Relaxed structures from a DFT study of these cases:
- a bilayer of α-In2Se3-type Ga2Se3 (fourfold side up) on α-In2Se3-type Ga2Se3 (fourfold side down) in AbBcA BaCcB stacking; sites lettered from the bottom, anions in capitals
- a bilayer of α-In2Se3-type Ga2Se3 (fourfold side up) on α-In2Se3-type Ga2Se3 (fourfold side down) midway between AbBcA BaCcB and AbBcA CbAaC stacking; sites lettered from the bottom, anions in capitals
- a bilayer of α-In2Se3-type Ga2Se3 (fourfold side up) on α-In2Se3-type Ga2Se3 (fourfold side down) in AbBcA AcBbA stacking; sites lettered from the bottom, anions in capitals
- a bilayer of α-In2Se3-type Ga2Se3 (fourfold side up) on α-In2Se3-type Ga2Se3 (fourfold side down) sliding from AbBcA BaCcB to AbBcA CbAaC stacking; sites lettered from the bottom, anions in capitals
- a bilayer of α-In2Se3-type Ga2Se3 (fourfold side up) on α-In2Se3-type Ga2Se3 (fourfold side down) with its upper layer shifted 1/6 of the cell's long diagonal from AbBcA AcBbA stacking; sites lettered from the bottom, anions in capitals
- a bilayer of α-In2Se3-type Ga2Se3 (fourfold side up) on α-In2Se3-type Ga2Se3 (fourfold side down) with its upper layer shifted 5/12 of the cell's long diagonal from AbBcA AcBbA stacking; sites lettered from the bottom, anions in capitals

They can include metastable forms, forms that only their symmetry keeps from distorting, and reference structures, such as a clean host or a free molecule. Many lattices were held, and may come from another functional.

A free-standing sheet (4 Ga and 6 Se atoms), relaxed in r2SCAN+rVV10:
10
Lattice="3.2704 -1.8882 0 3.2704 1.8882 0 0 0 30" pbc="T T F"
Se 0 0 6.749
Ga 2.18 0 7.881
Se 2.18 0 10.205
Ga 4.361 0 11.805
Se 0 0 13.04
Se 0 0 16.96
Ga 4.361 0 18.195
Se 2.18 0 19.795
Ga 2.18 0 22.119
Se 0 0 23.251

A free-standing sheet (4 Ga and 6 Se atoms), relaxed in r2SCAN+rVV10 with the layers' lateral shift held:
10
Lattice="3.2704 -1.8882 0 3.2704 1.8882 0 0 0 30" pbc="T T F"
Se 0.153 0 6.959
Ga 2.333 0 8.091
Se 2.174 0 10.408
Ga 4.217 0 12.022
Se 6.385 0 13.254
Se 1.198 0 16.748
Ga 5.559 0 17.982
Se 3.283 0 19.588
Ga 3.156 0 21.908
Se 0.976 0 23.04

A free-standing sheet (4 Ga and 6 Se atoms), relaxed in r2SCAN+rVV10:
10
Lattice="3.2704 -1.8882 0 3.2704 1.8882 0 0 0 30" pbc="T T F"
Se 0 0 7.098
Ga 2.18 0 8.231
Se 2.18 0 10.554
Ga 4.361 0 12.155
Se 0 0 13.388
Se 2.18 0 16.612
Ga 0 0 17.846
Se 4.361 0 19.445
Ga 4.361 0 21.769
Se 2.18 0 22.901

A free-standing sheet (4 Ga and 6 Se atoms), relaxed in r2SCAN+rVV10 with the layers' lateral shift held:
10
Lattice="3.2704 -1.8882 0 3.2704 1.8882 0 0 0 30" pbc="T T F"
Se 6.525 0 7.068
Ga 2.165 0 8.2
Se 2.178 0 10.524
Ga 4.374 0 12.123
Se 0.02 0 13.358
Se 2.69 0 16.642
Ga 0.51 0 17.876
Se 4.903 0 19.476
Ga 4.942 0 21.8
Se 2.762 0 22.933

A free-standing sheet (4 Ga and 6 Se atoms), relaxed in r2SCAN+rVV10 with the layers' lateral shift held:
10
Lattice="3.2704 -1.8882 0 3.2704 1.8882 0 0 0 30" pbc="T T F"
Se 6.536 0 7.032
Ga 2.176 0 8.165
Se 2.18 0 10.489
Ga 4.363 0 12.088
Se 0.007 0 13.323
Se 3.277 0 16.677
Ga 1.093 0 17.912
Se 5.45 0 19.511
Ga 5.446 0 21.835
Se 3.266 0 22.968

A free-standing sheet (4 Ga and 6 Se atoms), relaxed in rev-vdW-DF2:
10
Lattice="3.2977 -1.9039 0 3.2977 1.9039 0 0 0 30" pbc="T T F"
Se 0 0 6.717
Ga 2.198 0 7.871
Se 2.198 0 10.225
Ga 4.397 0 11.826
Se 0 0 13.082
Se 0 0 16.918
Ga 4.397 0 18.174
Se 2.198 0 19.775
Ga 2.198 0 22.129
Se 0 0 23.283

A free-standing sheet (4 Ga and 6 Se atoms), relaxed in rev-vdW-DF2 with the layers' lateral shift held:
10
Lattice="3.2977 -1.9039 0 3.2977 1.9039 0 0 0 30" pbc="T T F"
Se 0.239 0 6.971
Ga 2.439 0 8.124
Se 2.181 0 10.462
Ga 4.176 0 12.093
Se 6.353 0 13.347
Se 1.231 0 16.66
Ga 5.627 0 17.917
Se 3.318 0 19.525
Ga 3.156 0 21.873
Se 0.958 0 23.027

A free-standing sheet (4 Ga and 6 Se atoms), relaxed in rev-vdW-DF2:
10
Lattice="3.2977 -1.9039 0 3.2977 1.9039 0 0 0 30" pbc="T T F"
Se 0 0 7.086
Ga 2.198 0 8.241
Se 2.198 0 10.594
Ga 4.397 0 12.195
Se 0 0 13.452
Se 2.198 0 16.548
Ga 0 0 17.807
Se 4.397 0 19.404
Ga 4.397 0 21.759
Se 2.198 0 22.913

A free-standing sheet (4 Ga and 6 Se atoms), relaxed in rev-vdW-DF2 with the layers' lateral shift held:
10
Lattice="3.2977 -1.9039 0 3.2977 1.9039 0 0 0 30" pbc="T T F"
Se 6.527 0 7.06
Ga 2.13 0 8.214
Se 2.207 0 10.566
Ga 4.46 0 12.169
Se 0.067 0 13.426
Se 2.709 0 16.575
Ga 0.512 0 17.833
Se 4.942 0 19.432
Ga 4.987 0 21.786
Se 2.789 0 22.94

A free-standing sheet (4 Ga and 6 Se atoms), relaxed in rev-vdW-DF2 with the layers' lateral shift held:
10
Lattice="3.2977 -1.9039 0 3.2977 1.9039 0 0 0 30" pbc="T T F"
Se 6.571 0 7.022
Ga 2.174 0 8.176
Se 2.202 0 10.53
Ga 4.418 0 12.13
Se 0.025 0 13.388
Se 3.322 0 16.612
Ga 1.12 0 17.87
Se 5.499 0 19.47
Ga 5.472 0 21.824
Se 3.274 0 22.978

A free-standing sheet (4 Ga and 6 Se atoms), relaxed in optB86b-vdW:
10
Lattice="3.2911 -1.9001 0 3.2911 1.9001 0 0 0 30" pbc="T T F"
Se 0 0 6.724
Ga 2.194 0 7.88
Se 2.194 0 10.231
Ga 4.388 0 11.83
Se 0 0 13.088
Se 0 0 16.912
Ga 4.388 0 18.17
Se 2.194 0 19.769
Ga 2.194 0 22.12
Se 0 0 23.276

A free-standing sheet (4 Ga and 6 Se atoms), relaxed in optB86b-vdW with the layers' lateral shift held:
10
Lattice="3.2911 -1.9001 0 3.2911 1.9001 0 0 0 30" pbc="T T F"
Se 0.204 0 6.958
Ga 2.399 0 8.114
Se 2.177 0 10.453
Ga 4.202 0 12.073
Se 6.377 0 13.329
Se 1.229 0 16.675
Ga 5.616 0 17.933
Se 3.315 0 19.539
Ga 3.148 0 21.885
Se 0.954 0 23.041

A free-standing sheet (4 Ga and 6 Se atoms), relaxed in optB86b-vdW:
10
Lattice="3.2911 -1.9001 0 3.2911 1.9001 0 0 0 30" pbc="T T F"
Se 0 0 7.084
Ga 2.194 0 8.24
Se 2.194 0 10.591
Ga 4.388 0 12.191
Se 0 0 13.448
Se 2.194 0 16.552
Ga 0 0 17.811
Se 4.388 0 19.407
Ga 4.388 0 21.76
Se 2.194 0 22.916

A free-standing sheet (4 Ga and 6 Se atoms), relaxed in optB86b-vdW with the layers' lateral shift held:
10
Lattice="3.2911 -1.9001 0 3.2911 1.9001 0 0 0 30" pbc="T T F"
Se 6.515 0 7.061
Ga 2.127 0 8.217
Se 2.203 0 10.567
Ga 4.449 0 12.168
Se 0.065 0 13.426
Se 2.703 0 16.575
Ga 0.51 0 17.833
Se 4.932 0 19.431
Ga 4.978 0 21.783
Se 2.784 0 22.939

A free-standing sheet (4 Ga and 6 Se atoms), relaxed in optB86b-vdW with the layers' lateral shift held:
10
Lattice="3.2911 -1.9001 0 3.2911 1.9001 0 0 0 30" pbc="T T F"
Se 6.56 0 7.02
Ga 2.172 0 8.176
Se 2.197 0 10.528
Ga 4.407 0 12.126
Se 0.022 0 13.384
Se 3.313 0 16.616
Ga 1.116 0 17.874
Se 5.488 0 19.472
Ga 5.463 0 21.824
Se 3.269 0 22.98

A free-standing sheet (4 Ga and 6 Se atoms), relaxed in LDA:
10
Lattice="3.2352 -1.8678 0 3.2352 1.8678 0 0 0 30" pbc="T T F"
Se 0 0 6.845
Ga 2.157 0 7.981
Se 2.157 0 10.299
Ga 4.314 0 11.865
Se 0 0 13.105
Se 0 0 16.895
Ga 4.314 0 18.135
Se 2.157 0 19.701
Ga 2.157 0 22.019
Se 0 0 23.155

A free-standing sheet (4 Ga and 6 Se atoms), relaxed in LDA with the layers' lateral shift held:
10
Lattice="3.2352 -1.8678 0 3.2352 1.8678 0 0 0 30" pbc="T T F"
Se 0.126 0 7.073
Ga 2.282 0 8.21
Se 2.144 0 10.523
Ga 4.202 0 12.096
Se 6.345 0 13.336
Se 1.174 0 16.665
Ga 5.483 0 17.905
Se 3.25 0 19.474
Ga 3.135 0 21.79
Se 0.978 0 22.927

A free-standing sheet (4 Ga and 6 Se atoms), relaxed in LDA:
10
Lattice="3.2352 -1.8678 0 3.2352 1.8678 0 0 0 30" pbc="T T F"
Se 0 0 7.248
Ga 2.157 0 8.385
Se 2.157 0 10.703
Ga 4.314 0 12.268
Se 0 0 13.51
Se 2.157 0 16.49
Ga 0 0 17.733
Se 4.314 0 19.296
Ga 4.314 0 21.615
Se 2.157 0 22.752

A free-standing sheet (4 Ga and 6 Se atoms), relaxed in LDA with the layers' lateral shift held:
10
Lattice="3.2352 -1.8678 0 3.2352 1.8678 0 0 0 30" pbc="T T F"
Se 6.411 0 7.221
Ga 2.098 0 8.358
Se 2.165 0 10.675
Ga 4.366 0 12.242
Se 0.058 0 13.483
Se 2.667 0 16.517
Ga 0.512 0 17.76
Se 4.849 0 19.323
Ga 4.883 0 21.642
Se 2.726 0 22.779

A free-standing sheet (4 Ga and 6 Se atoms), relaxed in LDA with the layers' lateral shift held:
10
Lattice="3.2352 -1.8678 0 3.2352 1.8678 0 0 0 30" pbc="T T F"
Se 6.454 0 7.175
Ga 2.14 0 8.312
Se 2.159 0 10.63
Ga 4.327 0 12.195
Se 0.017 0 13.437
Se 3.252 0 16.563
Ga 1.092 0 17.805
Se 5.394 0 19.37
Ga 5.375 0 21.688
Se 3.219 0 22.825

A free-standing sheet (4 Ga and 6 Se atoms), relaxed in r2SCAN+rVV10 with the layers' lateral shift held:
10
Lattice="3.2704 -1.8882 0 3.2704 1.8882 0 0 0 30" pbc="T T F"
Se 3.259 1.798 7.006
Ga 2.168 -0.091 8.138
Se 2.179 0.006 10.46
Ga 4.371 0.086 12.064
Se 3.285 -1.799 13.298
Se 3.285 0.383 16.702
Ga 1.1 0.386 17.936
Se 5.45 0.466 19.54
Ga 5.439 0.563 21.862
Se 3.259 0.563 22.994
